Relaxed structures: Pna21 ZnGeN2(010) on Pnma Ca2GeO4(010)

2 cells of ZnGeN2(010) on 1 of Ca2GeO4(010), with [001] along [001]; the film is strained by +4.4% and +1.1% in the plane and −1.7% along its normal. The learned potential PET-MAD placed the film on the substrate, for up to three pairs of terminations. DFT then relaxed up to 6 Å on each side of the interface, with the rest of the substrate held and the rest of the film rigid, and the same atoms of each slab alone.

The interface (24 Ca, 36 Ge, 48 N, 48 O and 24 Zn atoms), relaxed in r2SCAN+rVV10:
180
Lattice="5.2371 0 0 0 11.3542 0 0 0 51.84" pbc="T T F"
Ca 4.988 0.56 6.645
O 3.812 9.83 6.599
O 4.711 2.891 7.056
O 4.401 6.026 7.805
O 1.135 10.409 7.899
Ge 5.043 4.382 8.016
Ca 5.108 8.162 8.021
Ge 2.886 10.291 8.007
O 1.52 4.49 8.178
O 3.558 0.561 8.279
Ca 2.704 2.634 8.415
O 3.619 9.378 9.348
O 4.139 3.944 9.531
Ca 2.712 5.812 9.503
Ca 5.197 11.231 9.804
O 1.077 7.643 9.973
O 1.396 1.783 10.058
O 1.18 5.205 11.343
O 3.982 1.031 11.406
Ge 2.241 1.061 11.429
Ca 5.233 3.231 11.406
Ge 0.38 6.785 11.366
O 3.871 6.766 11.378
Ca 2.645 8.812 11.44
O 1.508 10.787 11.439
O 1.487 1.864 12.799
O 1.132 7.541 12.799
Ca 0 0 13.091
Ca 2.619 5.677 13.091
O 4.105 3.813 13.384
O 3.75 9.49 13.384
O 3.729 0.528 14.783
Ca 2.577 2.505 14.783
O 1.386 4.622 14.783
Ge 4.877 4.583 14.783
O 4.126 6.205 14.783
Ca 0.042 8.182 14.783
O 1.232 10.299 14.783
Ge 2.979 10.26 14.783
O 4.105 3.813 16.183
O 3.75 9.49 16.183
Ca 0 0 16.476
Ca 2.619 5.677 16.476
O 1.487 1.864 16.768
O 1.132 7.541 16.768
Ge 2.258 1.094 18.168
O 4.005 1.055 18.168
Ca 5.195 3.172 18.168
O 1.111 5.149 18.168
O 3.851 6.732 18.168
Ge 0.36 6.771 18.168
Ca 2.66 8.849 18.168
O 1.508 10.826 18.168
O 1.487 1.864 19.568
O 1.132 7.541 19.568
Ca 0 0 19.86
Ca 2.619 5.677 19.86
O 4.105 3.813 20.153
O 3.75 9.49 20.153
O 3.738 0.521 21.549
Ge 4.864 4.594 21.542
Ca 0.031 8.193 21.502
Ge 2.981 10.273 21.54
Ca 2.567 2.475 21.582
O 1.371 4.63 21.558
O 4.107 6.211 21.563
O 1.24 10.29 21.556
O 4.091 3.848 22.947
O 3.776 9.457 22.902
Ca 2.597 5.614 23.261
Ca 5.227 11.331 23.344
O 1.403 1.9 23.535
O 1.138 7.546 23.493
O 3.963 1.187 24.731
Ge 0.331 6.774 24.845
Ca 2.644 8.917 24.751
Ge 2.261 1.114 24.898
Ca 5.147 3.095 24.867
O 3.837 6.742 24.9
O 1.642 10.843 24.857
O 1.102 5.216 25.033
O 1.614 2.14 26.215
O 1.158 7.702 26.189
Ca 2.669 6.149 26.796
N 4.368 2.428 27.617
N 4.026 8.073 27.693
Ge 0.908 2.531 27.834
Ge 0.568 8.291 27.857
N 1.58 4.282 28.027
N 1.355 9.935 27.955
Zn 3.277 9.808 28.095
Zn 3.497 3.918 28.274
N 1.392 7.119 29.148
N 1.492 1.43 29.247
Zn 3.54 1.483 29.205
Ge 0.85 11.013 29.341
Ge 0.866 5.321 29.393
Zn 3.449 7.285 29.45
N 4.218 5.328 29.499
N 4.206 10.951 29.466
Zn 0.886 2.562 30.916
N 1.6 4.544 30.928
Zn 0.876 8.265 30.927
N 1.589 10.209 30.888
N 4.053 2.686 31.032
Ge 3.478 4.489 31.025
Ge 3.464 10.185 31.002
N 4.042 8.369 31.07
Ge 3.483 1.671 32.511
N 4.049 5.541 32.466
Ge 3.479 7.338 32.539
Zn 0.868 11.114 32.545
N 4.045 11.217 32.452
N 1.604 1.702 32.618
Zn 0.865 5.435 32.566
N 1.604 7.38 32.618
N 4.222 2.491 34.021
N 4.222 8.168 34.021
Ge 0.863 2.526 34.117
Zn 3.484 4.435 34.099
Ge 0.863 8.203 34.117
Zn 3.484 10.112 34.099
N 1.425 4.337 34.202
N 1.425 10.014 34.202
N 1.426 1.498 35.594
N 1.426 7.175 35.594
Zn 3.486 1.596 35.696
Ge 0.863 5.365 35.68
Zn 3.486 7.273 35.696
Ge 0.863 11.042 35.68
N 4.222 5.326 35.773
N 4.222 11.004 35.773
N 1.603 4.538 37.178
N 1.603 10.215 37.178
Zn 0.868 2.594 37.254
Ge 3.482 4.502 37.273
Zn 0.868 8.271 37.254
Ge 3.482 10.18 37.273
N 4.044 2.692 37.357
N 4.044 8.369 37.357
N 4.045 5.531 38.75
N 4.045 11.208 38.75
Ge 3.482 1.664 38.834
Ge 3.482 7.341 38.834
N 1.604 1.702 38.931
Zn 0.869 5.433 38.853
N 1.604 7.38 38.931
Zn 0.869 11.11 38.853
N 4.222 2.491 40.333
N 4.222 8.168 40.333
Ge 0.863 2.526 40.429
Zn 3.484 4.435 40.411
Ge 0.863 8.203 40.429
Zn 3.484 10.112 40.411
N 1.425 4.337 40.514
N 1.425 10.014 40.514
N 1.418 1.507 41.912
N 1.418 7.184 41.912
Zn 3.476 1.576 41.957
Ge 0.856 5.37 41.974
Zn 3.476 7.253 41.957
Ge 0.856 11.047 41.974
N 4.213 5.314 42.078
N 4.213 10.991 42.078
N 1.594 4.563 43.501
N 1.594 10.24 43.501
Ge 3.467 4.505 43.605
Ge 3.467 10.182 43.605
Zn 0.858 2.658 43.652
N 4.071 2.726 43.711
Zn 0.858 8.335 43.652
N 4.071 8.403 43.711
Ge 3.276 1.508 44.844
Ge 3.276 7.185 44.844
Zn 0.752 0.043 44.94
Zn 0.752 5.72 44.94
N 4.075 5.569 45.008
N 4.075 11.246 45.008
N 1.598 1.728 45.243
N 1.598 7.405 45.243

The strained slab of Pna21 ZnGeN2(010) alone (24 Ge, 48 N and 24 Zn atoms), relaxed in r2SCAN+rVV10:
96
Lattice="5.2371 0 0 0 11.3542 0 0 0 30.72" pbc="T T F"
N 4.216 2.463 6.597
N 4.216 8.14 6.597
N 1.463 4.295 6.845
N 1.463 9.972 6.845
Zn 3.385 4.164 6.885
Zn 3.385 9.841 6.885
Ge 0.662 2.676 6.984
Ge 0.662 8.353 6.983
N 1.455 1.464 8.142
N 1.455 7.142 8.142
Zn 3.482 1.528 8.176
Ge 0.857 5.359 8.238
Zn 3.482 7.205 8.176
Ge 0.857 11.036 8.238
N 4.221 5.309 8.349
N 4.221 10.986 8.349
N 1.601 4.553 9.771
N 1.601 10.23 9.771
Zn 0.868 2.612 9.869
N 4.045 2.684 9.927
Ge 3.481 4.495 9.865
Zn 0.868 8.289 9.869
N 4.045 8.362 9.927
Ge 3.481 10.172 9.865
N 4.049 5.532 11.331
N 4.049 11.209 11.331
Ge 3.489 1.661 11.399
Zn 0.869 5.433 11.431
Ge 3.489 7.338 11.399
Zn 0.869 11.11 11.431
N 1.609 1.698 11.501
N 1.609 7.375 11.501
N 4.227 2.486 12.903
N 4.227 8.163 12.903
Ge 0.868 2.522 12.999
Zn 3.489 4.43 12.981
Ge 0.868 8.199 12.999
Zn 3.489 10.107 12.981
N 1.43 4.332 13.084
N 1.43 10.009 13.084
N 1.431 1.493 14.476
N 1.431 7.17 14.476
Zn 3.491 1.591 14.579
Ge 0.868 5.36 14.562
Zn 3.491 7.268 14.579
Ge 0.868 11.037 14.562
N 4.227 5.322 14.656
N 4.227 10.999 14.656
Zn 0.873 2.589 16.136
N 1.608 4.533 16.06
Zn 0.873 8.266 16.136
N 1.608 10.21 16.06
N 4.049 2.687 16.239
Ge 3.487 4.498 16.155
N 4.049 8.364 16.239
Ge 3.487 10.175 16.155
N 4.05 5.526 17.632
N 4.05 11.203 17.632
Ge 3.487 1.659 17.717
Zn 0.874 5.429 17.735
Ge 3.487 7.336 17.717
Zn 0.874 11.106 17.735
N 1.609 1.698 17.813
N 1.609 7.375 17.813
N 4.227 2.486 19.215
N 4.227 8.163 19.215
Ge 0.868 2.522 19.312
Zn 3.489 4.43 19.293
Ge 0.868 8.199 19.312
Zn 3.489 10.107 19.293
N 1.43 4.332 19.397
N 1.43 10.009 19.397
N 1.423 1.503 20.795
Zn 3.481 1.571 20.839
N 1.423 7.18 20.795
Zn 3.481 7.248 20.839
Ge 0.862 5.365 20.856
Ge 0.862 11.043 20.856
N 4.218 5.31 20.96
N 4.218 10.987 20.96
N 1.599 4.558 22.383
N 1.599 10.235 22.383
Zn 0.863 2.654 22.534
Ge 3.472 4.501 22.488
Zn 0.863 8.331 22.534
Ge 3.472 10.178 22.488
N 4.076 2.721 22.593
N 4.076 8.398 22.593
Ge 3.281 1.504 23.726
Ge 3.281 7.181 23.726
Zn 0.757 0.038 23.822
Zn 0.757 5.716 23.822
N 4.08 5.564 23.891
N 4.08 11.241 23.891
N 1.603 1.724 24.125
N 1.603 7.401 24.125

The interface (24 Ca, 36 Ge, 48 N, 48 O and 24 Zn atoms), relaxed in r2SCAN+rVV10:
180
Lattice="5.2371 0 0 0 11.3542 0 0 0 51.84" pbc="T T F"
Ca 4.988 0.56 6.626
O 3.812 9.83 6.58
O 4.711 2.891 7.038
O 4.401 6.026 7.786
O 1.135 10.409 7.881
Ge 5.043 4.382 7.997
Ca 5.108 8.162 8.002
Ge 2.886 10.291 7.988
O 1.52 4.49 8.159
O 3.558 0.561 8.26
Ca 2.704 2.634 8.396
O 3.619 9.378 9.329
O 4.139 3.944 9.513
Ca 2.712 5.812 9.484
Ca 5.197 11.231 9.785
O 1.396 1.783 10.039
O 1.077 7.643 9.954
O 1.18 5.205 11.324
Ge 0.38 6.785 11.348
O 3.982 1.031 11.387
Ge 2.241 1.061 11.41
Ca 5.233 3.231 11.387
O 3.871 6.766 11.36
Ca 2.645 8.812 11.421
O 1.508 10.787 11.42
O 1.487 1.864 12.78
O 1.132 7.541 12.78
Ca 0 0 13.072
Ca 2.619 5.677 13.072
O 4.105 3.813 13.365
O 3.75 9.49 13.365
O 3.729 0.528 14.765
Ca 2.577 2.505 14.765
O 1.386 4.622 14.765
Ge 4.877 4.583 14.765
O 4.126 6.205 14.765
Ca 0.042 8.182 14.765
O 1.232 10.299 14.765
Ge 2.979 10.26 14.765
O 4.105 3.813 16.165
O 3.75 9.49 16.165
Ca 0 0 16.457
Ca 2.619 5.677 16.457
O 1.487 1.864 16.749
O 1.132 7.541 16.749
Ge 2.258 1.094 18.149
O 4.005 1.055 18.149
Ca 5.195 3.172 18.149
O 1.111 5.149 18.149
O 3.851 6.732 18.149
Ge 0.36 6.771 18.149
Ca 2.66 8.849 18.149
O 1.508 10.826 18.149
O 1.487 1.864 19.549
O 1.132 7.541 19.549
Ca 0 0 19.842
Ca 2.619 5.677 19.842
O 4.105 3.813 20.134
O 3.75 9.49 20.134
O 1.379 4.631 21.53
Ge 4.873 4.597 21.515
O 4.127 6.218 21.521
Ca 0.039 8.203 21.49
O 1.234 10.289 21.533
Ge 2.977 10.258 21.534
O 3.738 0.508 21.552
Ca 2.574 2.472 21.559
O 4.09 3.858 22.918
O 3.763 9.422 22.892
Ca 2.617 5.663 23.197
Ca 5.205 11.314 23.347
O 1.414 1.887 23.505
O 1.118 7.567 23.513
O 1.696 10.803 24.735
O 3.968 1.231 24.777
Ca 5.212 3.114 24.797
Ca 2.634 8.859 24.772
Ge 2.263 1.082 24.867
O 1.13 5.178 24.896
Ge 0.342 6.75 24.861
O 3.848 6.683 24.926
O 1.439 1.967 26.197
O 1.158 7.555 26.257
Ca 2.572 5.825 26.686
N 1.184 4.336 27.806
N 0.979 10.054 27.778
N 3.61 2.535 27.937
Ge 1.788 2.61 27.852
N 3.391 8.103 27.874
Ge 1.552 8.401 27.948
Zn 4.327 9.942 28.014
Zn 4.582 4.197 28.192
N 0.951 1.661 29.25
N 0.845 7.297 29.276
Zn 1.63 11.104 29.303
Ge 4.314 1.609 29.356
Ge 4.209 7.318 29.374
Zn 1.611 5.391 29.461
N 3.675 5.495 29.465
N 3.682 11.183 29.477
N 3.717 2.632 30.878
N 3.668 8.34 30.867
Zn 1.65 2.525 30.958
Ge 4.241 4.44 30.996
Zn 1.598 8.245 30.972
Ge 4.248 10.153 30.966
N 0.878 4.485 31.092
N 0.883 10.184 31.057
Zn 4.245 1.553 32.536
N 3.497 5.3 32.458
Zn 4.238 7.249 32.526
Ge 1.623 11.005 32.547
N 3.501 10.968 32.46
N 1.065 1.46 32.632
Ge 1.62 5.332 32.566
N 1.065 7.137 32.632
N 1.064 4.298 34.025
N 1.064 9.975 34.025
Ge 1.626 2.488 34.109
Zn 4.24 4.396 34.128
Ge 1.626 8.165 34.109
Zn 4.24 10.073 34.128
N 3.505 2.449 34.206
N 3.505 8.126 34.206
N 0.886 1.661 35.608
N 0.886 7.338 35.608
Ge 4.245 1.626 35.704
Zn 1.624 5.394 35.686
Ge 4.245 7.303 35.704
Zn 1.624 11.071 35.686
N 3.684 5.492 35.789
N 3.684 11.169 35.789
N 3.683 2.654 37.181
N 3.683 8.331 37.181
Zn 1.623 2.556 37.283
Ge 4.245 4.464 37.267
Zn 1.623 8.233 37.283
Ge 4.245 10.141 37.267
N 0.886 4.503 37.361
N 0.886 10.18 37.361
Zn 4.24 1.558 38.841
N 3.505 5.291 38.765
Zn 4.24 7.236 38.841
N 3.505 10.968 38.765
N 1.065 1.46 38.944
Ge 1.627 5.327 38.86
N 1.065 7.137 38.944
Ge 1.627 11.004 38.86
N 1.064 4.298 40.337
N 1.064 9.975 40.337
Ge 1.626 2.488 40.422
Zn 4.24 4.396 40.44
Ge 1.626 8.165 40.422
Zn 4.24 10.073 40.44
N 3.505 2.449 40.518
N 3.505 8.126 40.518
N 0.893 1.668 41.927
Zn 1.626 5.398 41.949
N 0.893 7.345 41.927
Zn 1.626 11.075 41.949
Ge 4.253 1.626 42.004
Ge 4.253 7.303 42.004
N 3.69 5.487 42.087
N 3.69 11.164 42.087
N 3.686 2.657 43.502
N 3.686 8.334 43.502
Ge 4.229 4.455 43.592
Ge 4.229 10.132 43.592
Zn 1.64 2.598 43.673
N 0.87 4.473 43.704
Zn 1.64 8.275 43.673
N 0.87 10.15 43.704
Ge 1.713 5.642 44.844
Ge 1.713 11.319 44.844
Zn 4.383 1.431 44.978
N 3.47 5.355 45.018
Zn 4.383 7.108 44.978
N 3.47 11.032 45.018
N 1.026 1.519 45.261
N 1.026 7.197 45.261

The strained slab of Pna21 ZnGeN2(010) alone (24 Ge, 48 N and 24 Zn atoms), relaxed in r2SCAN+rVV10:
96
Lattice="5.2371 0 0 0 11.3542 0 0 0 30.72" pbc="T T F"
N 1.028 4.368 6.585
N 1.028 10.045 6.585
N 3.467 2.523 6.839
N 3.467 8.2 6.838
Zn 4.38 4.285 6.865
Zn 4.38 9.962 6.865
Ge 1.709 2.805 6.993
Ge 1.709 8.482 6.993
N 0.871 1.641 8.156
Zn 1.634 5.439 8.172
N 0.871 7.318 8.155
Zn 1.634 11.116 8.172
Ge 4.229 1.622 8.256
Ge 4.229 7.299 8.256
N 3.677 5.501 8.353
N 3.676 11.178 8.353
N 3.689 2.652 9.767
Ge 4.25 4.465 9.841
N 3.69 8.329 9.767
Ge 4.25 10.142 9.841
Zn 1.624 2.559 9.887
N 0.89 4.507 9.919
Zn 1.624 8.236 9.887
N 0.89 10.184 9.919
N 3.505 5.293 11.333
N 3.504 10.97 11.333
Zn 4.242 1.557 11.41
Ge 1.627 5.324 11.417
Zn 4.242 7.235 11.41
Ge 1.626 11.001 11.417
N 1.065 1.458 11.506
N 1.065 7.135 11.506
N 1.065 4.296 12.899
N 1.065 9.973 12.899
Ge 1.627 2.486 12.983
Zn 4.24 4.394 13.002
Ge 1.627 8.163 12.983
Zn 4.24 10.071 13.002
N 3.506 2.447 13.079
N 3.506 8.124 13.079
N 0.887 1.659 14.482
N 0.887 7.336 14.482
Ge 4.246 1.624 14.578
Zn 1.625 5.392 14.56
Ge 4.246 7.301 14.578
Zn 1.625 11.069 14.56
N 3.685 5.49 14.663
N 3.685 11.167 14.663
N 3.683 2.652 16.055
Ge 4.246 4.462 16.141
N 3.683 8.329 16.055
Ge 4.246 10.139 16.141
Zn 1.624 2.554 16.157
N 0.887 4.5 16.235
Zn 1.624 8.232 16.157
N 0.887 10.178 16.235
N 3.506 5.289 17.639
N 3.506 10.966 17.639
Zn 4.241 1.556 17.715
Ge 1.628 5.324 17.734
Zn 4.241 7.234 17.715
Ge 1.628 11.002 17.734
N 1.065 1.458 17.818
N 1.065 7.135 17.818
N 1.065 4.296 19.211
N 1.065 9.973 19.211
Ge 1.627 2.486 19.296
Zn 4.24 4.394 19.314
Ge 1.627 8.163 19.296
Zn 4.24 10.071 19.314
N 3.506 2.447 19.392
N 3.506 8.124 19.392
N 0.894 1.666 20.801
Zn 1.626 5.396 20.823
N 0.894 7.343 20.801
Zn 1.626 11.073 20.823
Ge 4.254 1.624 20.878
Ge 4.254 7.301 20.878
N 3.691 5.485 20.961
N 3.691 11.162 20.961
N 3.687 2.655 22.376
N 3.687 8.332 22.376
Zn 1.641 2.595 22.547
Ge 4.23 4.453 22.466
Zn 1.641 8.273 22.547
Ge 4.23 10.13 22.466
N 0.871 4.471 22.578
N 0.871 10.148 22.578
Ge 1.714 5.64 23.718
Ge 1.714 11.317 23.718
Zn 4.383 1.429 23.852
N 3.471 5.353 23.892
Zn 4.383 7.106 23.852
N 3.471 11.03 23.892
N 1.026 1.517 24.135
N 1.026 7.194 24.135
